Relaxed structures from a DFT study of an O vacancy in a stack of monoclinic HfO2(010) between TiN(001) electrodes with 7.5 more O per nm²

They can include metastable forms and reference structures, such as a clean host or a free molecule. Learned potentials proposed many of the starting structures, and made any amorphous part.

A periodic cell (Hf56N60O127Ti60, net moment 1 μB), relaxed in HSE06:
303
Lattice="10.59 0 0 3.6134 10.0883 0 0.1705 -0.6816 30.7804" pbc="T T T"
Ti 1.628 4.255 0.076
Ti 3.912 5.946 0.1
Ti 12.74 8.461 0.081
Ti 3.285 1.735 0.202
N 10.094 4.873 0.248
N 8.296 7.262 0.186
N 1.223 2.15 0.345
N 3.59 3.848 0.321
N 5.977 5.501 0.259
N 12.433 6.384 0.29
N 10.721 8.865 0.288
N 9.606 0.356 0.365
N 5.303 1.416 0.381
N 7.55 3.109 0.368
N 4.277 7.983 0.375
N 6.561 9.697 0.382
Ti 10.002 4.733 2.119
Ti 8.33 7.238 2.113
N 7.397 0.914 2.244
Ti 9.465 0.493 2.282
Ti 5.347 1.308 2.338
Ti 1.17 2.191 2.347
Ti 7.674 2.988 2.29
N 12.094 4.282 2.276
N 8.025 5.154 2.316
Ti 5.987 5.577 2.335
N 3.909 5.942 2.309
N 12.753 8.463 2.346
Ti 10.675 8.928 2.295
N 0.929 0.045 2.388
N 3.268 1.75 2.365
N 9.747 2.608 2.403
N 5.634 3.442 2.401
Ti 3.656 3.86 2.415
Ti 12.422 6.352 2.353
N 10.353 6.789 2.414
N 6.305 7.61 2.397
Ti 4.234 8.029 2.398
N 8.638 9.303 2.391
Ti 6.599 9.658 2.364
Ti 12.059 4.263 4.426
Ti 0.896 0.09 4.487
N 9.442 0.485 4.46
Ti 7.392 0.904 4.476
N 5.34 1.328 4.486
Ti 3.295 1.728 4.463
N 1.211 2.166 4.459
Ti 9.721 2.631 4.453
N 7.704 3.033 4.483
Ti 5.679 3.433 4.492
N 3.576 3.846 4.467
N 10.062 4.695 4.455
Ti 8.043 5.105 4.486
N 5.982 5.516 4.471
Ti 3.901 5.948 4.479
N 12.413 6.384 4.474
Ti 10.355 6.795 4.46
N 8.333 7.206 4.495
Ti 6.335 7.629 4.527
N 4.228 8.054 4.479
Ti 12.715 8.472 4.455
N 10.691 8.867 4.461
Ti 8.672 9.269 4.494
N 6.594 9.735 4.485
Ti 3.573 3.869 6.545
N 8.041 5.11 6.535
Ti 4.146 8.043 6.535
N 12.762 8.459 6.544
N 8.647 9.294 6.543
N 0.924 0.063 6.586
Ti 9.437 0.504 6.598
N 3.261 1.765 6.557
Ti 1.202 2.244 6.578
N 9.757 2.597 6.557
Ti 7.718 2.971 6.649
N 5.642 3.434 6.604
N 12.089 4.292 6.555
Ti 5.974 5.547 6.592
N 3.896 5.957 6.642
Ti 12.406 6.324 6.609
N 10.369 6.747 6.639
Ti 10.721 8.917 6.649
Ti 6.634 9.71 6.597
N 7.383 0.9 6.705
Ti 5.317 1.319 6.663
N 6.298 7.621 6.673
Ti 10.062 4.66 6.833
Ti 8.396 7.166 6.817
N 9.48 0.401 8.57
N 5.167 1.455 8.583
N 1.235 2.206 8.566
N 3.527 3.912 8.574
N 4.216 8.054 8.628
N 10.846 8.792 8.572
N 6.584 9.756 8.602
Ti 0.904 0.082 8.736
N 7.679 3.031 8.661
N 5.962 5.515 8.656
N 12.421 6.408 8.681
N 8.297 7.031 8.694
N 10.091 4.637 8.759
Ti 3.889 5.944 8.818
Ti 6.187 7.646 8.844
Ti 5.651 3.435 8.862
Ti 7.504 0.785 8.969
Ti 3.146 1.965 9.127
Ti 10.441 6.912 9.233
Ti 12.846 8.388 9.202
Ti 12.127 4.135 9.417
Ti 9.649 2.623 9.493
Ti 7.99 5.131 9.529
Ti 8.287 9.857 9.678
O 6.426 0.318 10.416
O 1.067 0.383 10.492
O 8.623 1.294 10.586
O 2.697 3.036 10.646
O 5.556 3.312 10.637
O 3.739 0.85 10.77
O 10.866 3.087 10.78
O 3.897 5.861 10.8
O 9.324 6.187 10.823
O 11.325 7.813 10.777
O 6.06 7.928 10.791
O 8.602 3.734 10.966
O 11.944 5.275 10.963
O 6.911 5.525 11.034
O 13.658 8.395 11
O 8.539 8.614 11.085
Hf 10.244 4.722 11.93
Hf 5.162 4.78 11.924
Hf 4.819 9.113 11.866
Hf 12.855 6.76 12.025
Hf 10.265 9.159 11.987
Hf 7.588 7.071 12.138
Hf 2.973 1.957 12.349
Hf 8.307 2.12 12.358
O 6.788 0.87 12.977
O 1.462 0.77 13.057
O 4.43 3.278 13.243
O 11.356 5.886 13.27
O 6.099 5.972 13.275
O 11.677 8.341 13.347
O 9.744 3.291 13.414
O 3.472 5.724 13.431
O 6.373 8.424 13.383
O 1.841 3.226 13.523
O 7.089 3.337 13.494
O 8.754 5.759 13.457
O 3.71 8.279 13.467
O 9.046 8.292 13.479
O 4.118 0.828 13.683
O 9.358 0.835 13.651
Hf 11.018 1.939 14.423
Hf 5.719 1.965 14.389
Hf 4.955 6.999 14.524
Hf 10.26 6.989 14.512
Hf 12.959 9.19 14.747
Hf 3.073 4.22 14.85
Hf 8.371 4.245 14.885
Hf 7.612 9.268 14.863
O 5.752 0.25 15.575
O 4.731 5.308 15.649
O 10.85 0.271 15.663
O 10.015 5.333 15.686
O 4.3 2.847 15.932
O 11.483 8.093 15.926
O 6.957 2.84 15.984
O 9.582 2.85 15.997
O 1.643 2.853 15.997
O 3.51 7.876 16.028
O 6.159 7.918 15.957
O 8.797 7.887 16.055
O 12.68 5.372 16.231
O 3.009 0.267 16.311
O 7.391 5.343 16.279
Hf 5.729 4.233 17.03
Hf 11.042 4.24 17.047
Hf 4.923 9.292 17.059
Hf 10.166 9.269 17.094
Hf 3.049 1.971 17.462
Hf 8.344 2.057 17.516
Hf 7.508 7.004 17.499
Hf 12.823 7.019 17.494
O 6.683 0.917 18.138
O 1.371 0.905 18.19
O 5.812 5.937 18.198
O 11.12 5.966 18.186
O 4.485 3.335 18.496
O 9.776 3.363 18.53
O 3.66 8.393 18.545
O 1.838 3.362 18.603
O 7.138 3.364 18.615
O 6.305 8.393 18.597
O 8.948 8.397 18.558
O 11.599 8.411 18.581
O 4.012 0.895 18.927
O 9.298 0.891 18.887
O 3.168 5.94 18.922
O 8.465 5.943 18.94
Hf 5.699 1.96 19.644
Hf 10.999 1.965 19.644
Hf 4.874 7.01 19.652
Hf 10.171 7.008 19.66
Hf 3.109 4.23 20.082
Hf 8.403 4.245 20.11
Hf 7.572 9.279 20.087
Hf 12.873 9.282 20.082
O 0.376 0.248 20.761
O 5.684 0.246 20.756
O 4.81 5.3 20.791
O 10.11 5.302 20.796
O 1.68 2.843 21.12
O 6.968 2.853 21.126
O 6.142 7.888 21.114
O 11.444 7.89 21.11
O 4.327 2.838 21.165
O 9.617 2.839 21.171
O 3.498 7.903 21.216
O 8.794 7.901 21.202
O 3.023 0.246 21.546
O 8.319 0.253 21.536
O 7.449 5.309 21.534
O 12.756 5.296 21.521
Hf 5.761 4.232 22.244
Hf 11.061 4.216 22.239
Hf 4.93 9.27 22.261
Hf 10.229 9.275 22.259
Hf 3.061 1.949 22.676
Hf 8.349 1.948 22.688
Hf 7.533 7.025 22.688
Hf 12.832 7.002 22.69
O 1.337 0.896 23.375
O 6.629 0.894 23.393
O 11.175 5.89 23.441
O 5.873 5.907 23.468
O 4.489 3.344 23.687
O 9.782 3.338 23.679
O 6.326 8.408 23.729
O 8.972 8.394 23.74
O 11.62 8.387 23.745
O 1.831 3.324 23.768
O 7.117 3.328 23.771
O 3.676 8.391 23.782
O 8.556 5.922 24.041
O 3.248 5.924 24.074
O 3.983 0.916 24.159
O 9.261 0.891 24.157
Hf 10.198 7.002 24.832
Hf 5.681 1.973 24.884
Hf 10.974 1.958 24.855
Hf 4.899 7.024 24.864
Hf 3.058 4.221 25.204
Hf 8.332 4.257 25.205
Hf 7.54 9.301 25.322
Hf 12.854 9.267 25.336
O 5.57 0.308 26.114
O 10.847 0.314 26.053
O 11.477 7.899 26.234
O 6.132 8.002 26.205
O 1.637 2.798 26.341
O 6.922 2.862 26.336
O 9.556 2.949 26.251
O 4.312 2.995 26.294
O 4.509 5.533 26.3
O 9.829 5.486 26.275
O 8.823 7.933 26.32
O 12.483 5.247 26.447
O 7.214 5.333 26.452
O 3.54 7.956 26.48
O 8.162 0.272 26.737
O 2.892 0.36 26.707
Hf 10.255 9.113 27.361
Hf 4.997 9.262 27.382
Hf 10.996 4.15 27.567
Hf 5.715 4.418 27.648
Hf 8.322 2.07 27.716
Hf 3.183 2.112 27.834
Hf 2.828 6.44 27.788
Hf 8.324 6.495 27.785
O 10.049 2.606 28.643
O 4.933 2.815 28.747
O 11.665 5.696 28.687
O 6.619 5.931 28.752
O 9.96 7.485 28.767
O 1.936 3.292 28.932
O 7.268 3.411 28.92
O 9.252 5.037 28.9
O 4.077 5.345 28.925
O 7.696 8.126 28.948
O 0.627 0.27 28.972
O 13.019 7.902 29.093
O 5.279 8.174 29.084
O 6.338 -0.174 29.153
O 3.314 0.763 29.24
O 8.53 0.821 29.3
Ti 10.282 1.365 30.043
Ti 10.579 6.084 30.178
Ti 8.914 8.585 30.228
Ti 6.438 7.05 30.291
Ti 5.716 2.836 30.528
Ti 8.129 4.309 30.469
Ti 4.834 9.239 30.602
Ti 7.456 0.345 30.744
